Relaxed point defects in CuGe2N3 (Cmc21)

Each is one defect in a periodic cell, named by the atoms that it adds and removes. Nearby atoms may have rearranged, and its site needn't be the most stable one. Unless it was free, the lattice is the bulk crystal's, which may come from another functional.

Ge in place of one N atom (Cu12Ge25N35, charge -1), loosely relaxed in r2SCAN+rVV10:
72
Lattice="9.4778 0 0 0 0 -10.298 4.7389 8.2038 -5.149" pbc="T T T"
N 6.53 7.312 -13.534
N 12.429 7.311 -13.533
N 9.481 7.069 -13.399
Ge 7.938 6.319 -12.835
Ge 11.023 6.315 -12.835
Cu 4.743 6.375 -12.808
N 3.004 3.547 -10.955
N 6.48 3.545 -10.955
N 9.481 3.935 -10.954
N 7.734 6.279 -10.967
N 11.227 6.279 -10.967
N 4.741 1.052 -10.85
N 4.74 6.516 -10.805
Cu 9.481 1.885 -10.705
Ge 3.202 1.804 -10.262
Ge 6.282 1.801 -10.258
Ge 7.923 4.553 -10.272
Ge 11.038 4.554 -10.273
Ge 6.302 7.259 -10.256
Cu 9.479 7.303 -10.252
Ge 12.658 7.261 -10.252
Cu 4.742 4.582 -10.205
Ge 9.475 2.104 -8.508
N 3.145 1.882 -8.391
N 6.331 1.873 -8.386
N 7.676 4.692 -8.418
N 11.29 4.692 -8.42
N 6.482 7.354 -8.389
N 12.478 7.357 -8.385
N 9.481 7.159 -8.254
N 4.745 4.449 -8.204
Ge 1.65 0.862 -7.668
Ge 7.832 0.859 -7.663
Ge 3.206 3.628 -7.709
Ge 6.283 3.623 -7.71
Ge 7.931 6.394 -7.674
Ge 11.031 6.391 -7.674
Cu 4.733 0.77 -7.624
Cu 4.747 6.376 -7.63
Cu 9.487 4.077 -7.488
N 1.789 0.781 -5.77
N 7.687 0.781 -5.766
N 3 3.547 -5.829
N 6.481 3.547 -5.832
N 7.724 6.296 -5.804
N 11.234 6.294 -5.805
N 4.738 1.051 -5.643
N 9.479 3.839 -5.559
N 4.74 6.537 -5.635
Cu 9.479 1.846 -5.204
Ge 3.19 1.815 -5.111
Ge 6.286 1.815 -5.11
Cu 4.737 4.584 -5.081
Ge 7.889 4.563 -5.1
Ge 11.069 4.562 -5.099
Ge 6.293 7.31 -5.102
Cu 9.477 7.343 -5.086
Ge 12.664 7.308 -5.101
N 9.48 1.607 -3.179
N 3.01 1.907 -3.248
N 6.471 1.905 -3.247
N 7.727 4.59 -3.23
N 11.231 4.585 -3.228
N 4.743 4.413 -3.08
Ge 1.574 0.89 -2.593
Ge 7.909 0.891 -2.592
Cu 9.474 3.513 -2.593
Cu 4.741 0.892 -2.528
Ge 3.203 3.627 -2.527
Ge 6.282 3.625 -2.527
N 1.809 0.793 -0.742
N 7.673 0.793 -0.74

Ge in place of one Cu atom (Cu11Ge25N36, charge +3), loosely relaxed in r2SCAN+rVV10:
72
Lattice="9.4778 0 0 0 0 -10.298 4.7389 8.2038 -5.149" pbc="T T T"
N 6.486 7.361 -13.537
N 12.477 7.365 -13.538
N 9.483 7.164 -13.398
Ge 7.948 6.37 -12.852
Ge 11.018 6.37 -12.852
Cu 4.743 6.362 -12.794
N 3 3.547 -10.999
N 6.481 3.547 -10.999
N 7.764 6.271 -10.974
N 11.196 6.271 -10.973
N 4.74 1.039 -10.849
N 4.74 6.508 -10.81
N 9.478 3.659 -10.731
Ge 6.251 1.849 -10.261
Ge 9.481 1.823 -10.285
Ge 3.23 1.85 -10.261
Ge 7.863 4.558 -10.256
Ge 11.096 4.557 -10.256
Ge 6.298 7.273 -10.283
Ge 12.661 7.276 -10.283
Cu 4.738 4.569 -10.245
Cu 9.474 7.331 -10.236
N 9.484 1.619 -8.402
N 2.991 1.931 -8.407
N 6.493 1.928 -8.407
N 7.753 4.634 -8.391
N 11.213 4.634 -8.39
N 6.481 7.375 -8.399
N 12.483 7.38 -8.4
N 4.745 4.421 -8.26
N 9.483 7.152 -8.251
Ge 1.613 0.886 -7.701
Cu 4.745 0.884 -7.661
Ge 7.877 0.889 -7.701
Ge 3.2 3.668 -7.685
Ge 6.29 3.665 -7.686
Cu 4.742 6.346 -7.676
Ge 7.936 6.386 -7.708
Ge 11.031 6.387 -7.708
Cu 9.483 3.576 -7.635
N 1.723 0.824 -5.841
N 7.761 0.826 -5.84
N 3.007 3.571 -5.819
N 6.478 3.569 -5.82
N 7.748 6.316 -5.831
N 11.211 6.318 -5.83
N 4.741 1.058 -5.68
N 9.481 3.801 -5.677
N 4.74 6.547 -5.691
Ge 3.189 1.826 -5.141
Ge 6.293 1.824 -5.14
Cu 9.473 1.869 -5.108
Cu 4.738 4.61 -5.1
Ge 7.925 4.559 -5.13
Ge 11.037 4.56 -5.13
Ge 6.3 7.23 -5.101
Ge 12.658 7.234 -5.102
Cu 9.473 7.33 -5.081
N 3.007 1.909 -3.26
N 6.474 1.906 -3.257
N 11.208 4.637 -3.251
N 7.758 4.636 -3.25
N 9.483 1.729 -3.064
N 4.743 4.436 -3.108
Ge 1.561 0.919 -2.616
Ge 7.926 0.922 -2.616
Ge 3.195 3.657 -2.58
Ge 6.291 3.656 -2.58
Cu 4.742 0.874 -2.535
Cu 9.488 3.681 -2.517
N 1.617 0.902 -0.629
N 7.867 0.906 -0.629

Ge in place of one Cu atom (Cu11Ge25N36, charge +1), loosely relaxed in r2SCAN+rVV10:
72
Lattice="9.4778 0 0 0 0 -10.298 4.7389 8.2038 -5.149" pbc="T T T"
N 12.48 7.364 -13.556
N 6.492 7.366 -13.545
N 9.486 7.151 -13.396
Ge 7.939 6.376 -12.856
Ge 11.034 6.376 -12.86
Cu 4.746 6.364 -12.814
N 6.527 3.537 -10.986
N 2.983 3.565 -10.976
N 7.732 6.333 -10.982
N 11.248 6.356 -10.99
N 4.709 1.055 -10.831
N 9.517 4.014 -10.789
N 4.754 6.527 -10.823
Ge 9.421 1.979 -10.391
Ge 3.203 1.84 -10.258
Ge 6.254 1.803 -10.285
Ge 7.881 4.632 -10.257
Ge 6.295 7.308 -10.276
Ge 12.691 7.32 -10.295
Cu 4.754 4.585 -10.242
Ge 11.121 4.663 -10.246
Cu 9.481 7.349 -10.227
N 2.996 1.925 -8.394
N 6.511 1.915 -8.423
N 7.744 4.649 -8.39
N 11.229 4.644 -8.379
N 6.49 7.364 -8.401
N 12.48 7.351 -8.427
N 9.506 1.657 -8.281
N 4.749 4.41 -8.256
N 9.487 7.147 -8.241
Ge 1.59 0.896 -7.694
Cu 4.761 0.886 -7.679
Ge 7.926 0.898 -7.721
Ge 6.299 3.648 -7.704
Cu 9.485 3.605 -7.67
Ge 3.201 3.658 -7.682
Cu 4.744 6.347 -7.668
Ge 7.937 6.386 -7.685
Ge 11.036 6.383 -7.683
N 1.74 0.841 -5.824
N 7.764 0.849 -5.85
N 3.01 3.555 -5.814
N 6.472 3.564 -5.832
N 11.191 6.233 -5.813
N 7.74 6.272 -5.816
N 4.749 1.064 -5.69
N 9.467 3.752 -5.674
N 4.736 6.559 -5.681
Ge 3.2 1.818 -5.127
Ge 6.302 1.824 -5.147
Ge 7.925 4.533 -5.122
Ge 11.019 4.506 -5.116
Cu 4.74 4.619 -5.082
Ge 12.621 7.228 -5.13
Ge 6.308 7.261 -5.115
Cu 9.464 7.315 -5.096
Cu 9.483 1.831 -5.045
N 3 1.91 -3.255
N 6.481 1.905 -3.277
N 7.76 4.63 -3.242
N 11.209 4.625 -3.239
N 4.748 4.417 -3.087
N 9.471 1.646 -3.044
Ge 1.582 0.89 -2.564
Ge 7.884 0.868 -2.577
Ge 3.192 3.648 -2.555
Ge 6.304 3.639 -2.563
Cu 4.744 0.891 -2.533
Cu 9.487 3.554 -2.467
N 7.494 0.658 -0.771
N 1.819 0.791 -0.686

Ge in place of one Cu atom (Cu11Ge25N36, charge +2, atomic moments summing to 0.8 μB), loosely relaxed in r2SCAN+rVV10:
72
Lattice="9.4778 0 0 0 0 -10.298 4.7389 8.2038 -5.149" pbc="T T T"
N 6.486 7.363 -13.544
N 12.476 7.365 -13.544
N 9.482 7.156 -13.397
Ge 7.939 6.374 -12.855
Ge 11.025 6.372 -12.857
Cu 4.742 6.36 -12.804
N 2.985 3.551 -10.986
N 6.496 3.55 -10.988
N 7.742 6.309 -10.98
N 11.214 6.311 -10.981
N 4.74 1.037 -10.847
N 4.74 6.519 -10.817
N 9.479 3.823 -10.75
Ge 3.231 1.836 -10.265
Ge 6.252 1.834 -10.268
Ge 9.48 1.87 -10.336
Ge 7.861 4.606 -10.252
Ge 11.097 4.608 -10.252
Ge 6.29 7.296 -10.285
Ge 12.669 7.297 -10.286
Cu 4.735 4.579 -10.241
Cu 9.473 7.338 -10.233
N 9.484 1.642 -8.36
N 2.992 1.929 -8.406
N 6.495 1.926 -8.409
N 7.744 4.643 -8.386
N 11.22 4.64 -8.385
N 6.485 7.367 -8.407
N 12.479 7.371 -8.408
N 4.744 4.416 -8.256
N 9.483 7.146 -8.248
Ge 1.594 0.893 -7.711
Cu 4.749 0.883 -7.67
Ge 7.895 0.895 -7.711
Cu 9.486 3.585 -7.652
Ge 3.198 3.662 -7.685
Ge 6.29 3.659 -7.689
Cu 4.742 6.345 -7.671
Ge 7.934 6.387 -7.697
Ge 11.033 6.386 -7.699
N 1.725 0.837 -5.845
N 7.759 0.837 -5.844
N 3.008 3.565 -5.818
N 6.475 3.565 -5.822
N 7.751 6.285 -5.823
N 11.206 6.286 -5.824
N 4.741 1.062 -5.683
N 9.48 3.781 -5.677
N 4.74 6.554 -5.685
Ge 3.189 1.823 -5.138
Ge 6.294 1.823 -5.139
Cu 9.476 1.855 -5.077
Ge 7.927 4.541 -5.122
Ge 11.032 4.54 -5.122
Cu 4.74 4.618 -5.089
Ge 6.312 7.24 -5.113
Ge 12.645 7.24 -5.113
Cu 9.475 7.32 -5.086
N 3.007 1.908 -3.261
N 6.48 1.906 -3.262
N 7.756 4.633 -3.244
N 11.206 4.63 -3.244
N 9.483 1.683 -3.054
N 4.743 4.424 -3.096
Ge 1.579 0.898 -2.59
Ge 7.91 0.9 -2.589
Ge 6.296 3.648 -2.568
Ge 3.191 3.65 -2.566
Cu 4.75 0.874 -2.54
Cu 9.484 3.621 -2.499
N 1.764 0.822 -0.669
N 7.718 0.82 -0.669

One Cu vacancy (Cu23Ge48N72, charge -1), relaxed in r2SCAN+rVV10:
143
Lattice="0 -10.9384 5.149 9.4778 5.4692 5.149 -9.4778 5.4692 5.149" pbc="T T T"
N -1.745 -0.826 1.898
N 1.744 -0.826 1.897
N -3.002 1.906 1.892
N 3 1.906 1.892
N -0.001 1.678 2.003
N -0.001 -3.799 2.062
Cu 0.001 -1.847 2.618
Ge -1.529 0.928 2.564
Ge 1.527 0.928 2.565
N -1.756 -4.647 4.475
N 1.756 -4.647 4.475
N -3 -1.91 4.47
N 2.999 -1.91 4.47
N -1.749 0.82 4.455
N 1.748 0.82 4.455
N -6.485 3.544 4.478
N 6.485 3.544 4.478
N -2.995 3.554 4.465
N 2.995 3.555 4.466
N 0 -7.127 4.599
N 0 -1.679 4.623
N -4.74 1.05 4.625
N 4.739 1.05 4.625
N 0 3.788 4.609
Ge -1.53 -6.401 5.169
Ge 1.529 -6.4 5.168
Ge -3.188 -3.651 5.17
Ge 3.187 -3.651 5.17
Cu -0.001 -3.62 5.195
Cu -4.741 -0.884 5.218
Ge -1.557 -0.91 5.161
Ge 1.556 -0.91 5.161
Cu 4.738 -0.884 5.218
Ge -6.294 1.813 5.174
Ge -3.181 1.813 5.159
Cu -0.002 1.839 5.186
Ge 3.18 1.814 5.159
Ge 6.293 1.814 5.173
Ge -7.923 4.564 5.171
Cu -4.738 4.586 5.194
Ge -1.553 4.55 5.162
Ge 1.552 4.55 5.162
Cu 4.736 4.587 5.194
Ge 7.922 4.564 5.171
N -1.748 -6.294 7.047
N 1.748 -6.293 7.046
N -6.488 -3.56 7.05
N -2.993 -3.554 7.044
N 2.992 -3.554 7.044
N 6.487 -3.56 7.05
N -7.729 -0.824 7.044
N -1.742 -0.823 7.04
N 1.741 -0.823 7.04
N 7.729 -0.825 7.044
N -6.479 1.905 7.049
N -2.997 1.908 7.039
N 2.996 1.907 7.039
N 6.477 1.905 7.049
N -1.745 4.642 7.04
N 1.744 4.642 7.04
N -2.992 7.382 7.049
N 2.991 7.382 7.049
N -4.745 -6.523 7.213
N 4.744 -6.524 7.212
N 0 -3.796 7.201
N -4.741 -1.06 7.213
N 4.74 -1.059 7.213
N -0.001 1.677 7.193
N -4.738 4.406 7.198
N 4.738 4.406 7.198
N -0.001 7.144 7.212
Cu 0.005 -7.359 7.739
Ge -3.185 -7.294 7.736
Ge 3.184 -7.294 7.736
Ge -1.557 -4.56 7.741
Ge 1.556 -4.559 7.741
Ge -3.181 -1.818 7.746
Ge 3.18 -1.818 7.746
Ge -1.556 0.914 7.741
Ge 1.555 0.914 7.741
Ge -6.297 3.65 7.742
Ge -3.185 3.644 7.743
Ge 3.184 3.644 7.743
Ge 6.297 3.65 7.742
Ge -1.559 6.38 7.746
Ge 1.557 6.38 7.746
Cu -4.732 -4.573 7.782
Cu 4.734 -4.573 7.782
Cu 0 -1.853 7.773
Ge -6.297 -1.826 7.756
Ge 6.297 -1.826 7.756
Ge -7.921 0.91 7.754
Cu -4.736 0.883 7.791
Cu 4.736 0.884 7.791
Ge 7.92 0.91 7.755
Cu 0.001 3.623 7.767
Cu 4.739 6.35 7.77
Cu -4.739 6.35 7.77
N -7.66 -4.693 9.601
N 7.659 -4.692 9.601
N -1.736 -4.645 9.62
N 1.736 -4.645 9.62
N -6.481 -1.911 9.629
N -2.987 -1.907 9.62
N 2.985 -1.907 9.62
N 6.48 -1.91 9.629
N -1.743 0.825 9.617
N 1.742 0.825 9.616
N -2.995 3.557 9.619
N 2.995 3.557 9.62
N -1.745 6.286 9.62
N 1.743 6.287 9.62
N -4.724 -4.404 9.782
N 4.723 -4.404 9.782
N -0.001 -1.675 9.774
N -4.732 1.053 9.786
N 4.731 1.053 9.786
N 0 3.791 9.769
N -0.001 9.256 9.792
Ge -6.299 -3.659 10.313
Ge 6.298 -3.659 10.313
Ge -3.175 -3.644 10.322
Ge 3.174 -3.644 10.322
Ge -1.552 -0.909 10.328
Ge 1.551 -0.909 10.328
Ge -3.179 1.821 10.328
Ge 3.178 1.82 10.328
Ge -1.556 4.552 10.322
Ge 1.555 4.552 10.322
Cu -0.001 -3.611 10.366
Cu -4.739 -0.893 10.361
Cu 4.733 -0.893 10.362
Cu -0.001 1.85 10.354
Cu -0.003 7.312 10.363
N -1.739 -0.82 12.198
N 1.738 -0.82 12.198
N 0 1.67 12.348
Ge -3.177 -1.816 12.903
Cu 0 -1.849 12.945
Ge 3.176 -1.816 12.903
Ge -1.547 0.919 12.926
Ge 1.546 0.919 12.927
Cu -0.003 3.597 12.936
